Relaxed structures: Sr2FePbO6

In Sr2FePbO6, every Sr atom was replaced by Ca or Ba. Each began in the structure of Sr2FePbO6, and the atoms and the lattice relaxed within its symmetry.

Sr2FePbO6 (I4/m), spin-polarized, not the ground state, relaxed in r2SCAN (VASP):
{"group": "I4/m", "cell": {"a": 5.574, "c": 8.46}, "sites": [["Fe", "2b", 0, 0, 0.5], ["O", "4e", 0, 0, 0.2482], ["O", "8h", 0.1704, 0.7149, 0.5], ["Pb", "2a", 0, 0, 0], ["Sr", "4d", 0, 0.5, 0.25]]}

Ca2FePbO6 (I4/m), spin-polarized, not the ground state, unstable to distortion according to a learned potential, relaxed in r2SCAN (VASP) (doubtful):
{"group": "I4/m", "cell": {"a": 5.443, "c": 8.313}, "sites": [["Ca", "4d", 0, 0.5, 0.25], ["Fe", "2b", 0, 0, 0.5], ["O", "4e", 0, 0, 0.2521], ["O", "8h", 0.151, 0.6952, 0.5], ["Pb", "2a", 0, 0, 0]]}

Ca2FePbO6 (I4/m), held on the lattice of Sr2FePbO6, spin-polarized, relaxed in PBEsol (our DFT code):
{"group": "I4/m", "cell": {"a": 5.595, "c": 8.205}, "sites": [["Ca", "4d", 0, 0.5, 0.25], ["Fe", "2b", 0, 0, 0.5], ["O", "4e", 0, 0, 0.2687], ["O", "8h", 0.1504, 0.6967, 0.5], ["Pb", "2a", 0, 0, 0]]}

Ca2FePbO6 (I4/m), held on the lattice of Sr2FePbO6, spin-polarized, relaxed in r2SCAN (VASP) (doubtful):
{"group": "I4/m", "cell": {"a": 5.575, "c": 8.452}, "sites": [["Ca", "4d", 0, 0.5, 0.25], ["Fe", "2b", 0, 0, 0.5], ["O", "4e", 0, 0, 0.2483], ["O", "8h", 0.1514, 0.7, 0.5], ["Pb", "2a", 0, 0, 0]]}
